Relaxed structures from a DFT study of the gas-phase reaction Ru(EtCp)(dmpd) + C6H5OH → Ru(OC6H5)(EtCp) + Hdmpd; second reactant: a molecular model of a phenolic hydroxyl, surface modeled: an oxidised carbon mask, or a resist, Hdmpd: 2,4-dimethyl-1,3-pentadiene, dmpd: 2,4-dimethylpentadienyl

They can include metastable forms and fragments. Learned potentials proposed many of the starting structures.

The reactants' complex (20 C, 26 H, 1 O and 1 Ru atoms, singlet), relaxed in ωB97X-D3(BJ):
48
pbc="F F F"
Ru 0.668 1.039 0.544
C 0.97 -0.678 1.82
H 1.609 -1.5 1.478
H 0.061 -1.029 2.311
C 1.686 0.454 2.33
C 3.191 0.414 2.464
H 3.474 0.002 3.447
H 3.641 1.414 2.366
H 3.624 -0.24 1.693
C 1.019 1.695 2.578
H 1.659 2.537 2.862
C -0.313 2.029 2.168
C -1.193 1.039 1.626
H -2.085 1.441 1.132
H -1.388 0.104 2.152
C -0.7 3.492 2.156
H -1.245 3.745 3.081
H -1.371 3.703 1.311
H 0.177 4.152 2.08
C -2.45 1.061 -1.944
H -2.163 0.443 -2.809
H -3.462 1.45 -2.137
H -2.493 0.401 -1.066
C -1.465 2.209 -1.735
H -1.824 2.877 -0.934
H -1.421 2.83 -2.647
C -0.06 1.773 -1.406
C 0.993 2.632 -0.967
H 0.892 3.698 -0.762
C 2.189 1.862 -0.839
H 3.162 2.235 -0.52
C 1.878 0.514 -1.185
H 2.579 -0.32 -1.203
C 0.486 0.453 -1.545
H -0.038 -0.419 -1.928
O -1.558 -1.688 0.107
H -0.825 -1.057 0.259
C -1.143 -2.762 -0.616
C -2.12 -3.667 -1.051
H -3.165 -3.473 -0.794
C -1.752 -4.785 -1.795
H -2.524 -5.485 -2.13
C -0.411 -5.017 -2.12
H -0.127 -5.895 -2.706
C 0.558 -4.115 -1.684
H 1.612 -4.284 -1.925
C 0.203 -2.992 -0.933
H 0.964 -2.291 -0.583
